Relaxed surfaces of RbVSr2Th2Ti4O16 (P21/c)

Miller indices refer to the conventional cell with roughly a = 23.2 Å, b = 5.4 Å, c = 5.4 Å, beta = 90.0°. A slab's termination, or an adsorbate's site, needn't be the most stable one. Unless it was free, the lattice is the bulk crystal's, which may come from another functional.

A (011) slab (96 O, 6 Rb, 12 Sr, 12 Th, 24 Ti and 6 V atoms, net moment 1.5 μB), relaxed in r2SCAN with the first 81 atoms held:
156
Lattice="7.675 0 0 0.0726 23.0127 0 0 0 28.0269" pbc="T T F"
O 1.881 3.955 11.787
O 1.99 18.687 11.935
O 0.161 5.918 11.981
O 4.178 17.142 12.126
O 3.938 2.114 12.188
O 3.961 10.008 12.19
O 0.119 13.053 12.176
O 0.146 20.947 12.174
V 3.816 0.024 12.289
V 7.653 0.024 12.289
O 1.897 0.112 12.302
Ti 3.811 3.96 12.309
Ti 7.686 3.96 12.272
O 5.77 7.614 12.317
O 1.93 7.891 12.319
Ti 3.863 8.347 12.306
Ti 7.697 8.347 12.31
Ti 3.842 14.715 12.272
Ti 7.683 14.715 12.268
O 5.774 15.17 12.259
O 1.935 15.447 12.261
Ti 3.893 19.101 12.269
Ti 7.693 19.101 12.306
O 5.807 22.949 12.276
O 7.559 2.114 12.404
O 7.586 10.009 12.402
O 3.744 13.053 12.388
O 3.766 20.948 12.39
O 3.526 5.919 12.452
O 5.714 4.374 12.642
O 7.544 17.144 12.597
O 5.823 19.106 12.79
Th 5.743 16.882 14.097
O 3.824 0.118 14.208
Sr 1.891 1.853 14.199
Sr 5.726 1.853 14.201
O 3.322 3.963 14.178
O 0.34 4.379 14.174
Th 2.022 6.191 14.247
O 0.025 7.62 14.219
O 3.866 7.897 14.216
Rb 1.928 11.537 14.208
Rb 5.766 11.537 14.208
O 7.666 15.176 14.2
O 3.832 15.453 14.196
Th 1.835 16.882 14.168
O 3.516 18.694 14.241
O 0.535 19.111 14.237
Sr 1.966 21.22 14.217
Sr 5.805 21.22 14.215
O 7.707 22.955 14.208
Th 5.788 6.192 14.318
O 5.708 3.967 15.625
O 3.987 5.93 15.818
O 5.817 18.699 15.773
O 0.09 2.126 16.026
O 0.112 10.02 16.028
O 3.945 13.065 16.013
O 0.33 17.154 15.964
O 3.972 20.959 16.011
V 3.805 0.036 16.126
V 7.643 0.036 16.126
O 5.724 0.124 16.14
Ti 3.838 3.973 16.109
Ti 7.638 3.973 16.147
Ti 3.848 8.359 16.147
Ti 7.689 8.359 16.143
Ti 3.835 14.727 16.106
Ti 7.668 14.727 16.109
O 1.926 15.182 16.096
O 5.761 15.459 16.099
Ti 3.845 19.113 16.144
Ti 7.72 19.113 16.106
O 1.959 22.961 16.113
O 3.711 2.126 16.242
O 1.922 7.626 16.154
O 5.757 7.903 16.157
O 3.738 10.021 16.239
O 7.57 13.065 16.225
O 7.593 20.96 16.227
O 7.353 5.931 16.289
O 5.667 4.372 8.078
O 5.79 18.934 8.185
O 2.024 0.047 8.312
O 5.638 0.031 8.341
V 0 0.044 8.372
O 0.008 2.182 8.397
O 1.952 15.065 8.425
O 3.884 21.008 8.445
O 5.762 15.087 8.461
O 7.727 20.974 8.519
V 3.899 22.948 8.509
Ti 3.9 3.838 8.625
Ti 7.46 4.003 8.571
O 2.138 4.359 8.611
Ti 3.849 14.503 8.622
Ti 7.698 14.6 8.629
Ti 7.633 19.119 8.606
Ti 3.954 19.182 8.61
O 3.864 2.091 8.717
O 3.86 12.848 8.72
O 0.075 17.151 8.675
O 7.694 12.951 8.769
O 3.864 17.179 8.811
O 1.971 18.991 8.856
O 0.087 5.869 8.956
Th 5.738 16.83 10.104
Th 1.953 16.862 10.06
O 0.006 0.088 10.327
Sr 1.847 1.844 10.278
Sr 5.788 1.752 10.347
Sr 1.946 21.181 10.287
Sr 5.873 21.222 10.307
O 3.875 22.937 10.346
O 7.093 3.882 10.377
O 4.192 4.43 10.35
Th 1.931 6.244 10.443
Th 5.993 6.312 10.389
O 3.886 7.488 10.354
O 3.83 15.131 10.377
O 7.693 15.3 10.394
O 7.25 18.941 10.431
O 4.352 19.192 10.405
O 7.657 7.925 10.457
Rb 1.929 11.556 10.479
Rb 5.808 11.627 10.514
O 3.586 17.166 16.199
O 1.862 4.309 16.541
O 1.967 19.146 16.705
Rb 5.803 11.298 17.845
Th 1.89 16.859 17.75
Th 5.724 17.037 17.799
Sr 1.817 1.829 17.879
Sr 5.722 1.845 17.927
O 7.082 3.859 17.931
Sr 5.737 21.208 17.935
Sr 1.937 21.317 17.929
O 3.88 7.548 18.034
O 0.127 8.014 18.031
Rb 1.844 11.249 18.02
O 7.686 15.623 18.023
O 4.09 4.469 18.057
Th 5.94 5.993 18.121
Th 1.924 6.178 18.081
O 3.813 15.567 18.093
O 7.378 18.619 18.055
O 4.367 18.914 18.059
O 7.667 0.083 18.159
O 3.843 22.962 18.164
O 0.196 5.92 19.394
O 3.943 10.015 19.55
Ti 3.941 8.36 19.739
Ti 0.078 8.143 19.881
O 5.744 7.613 19.98
O 2.148 7.682 20.017
O 0.074 9.786 20.137
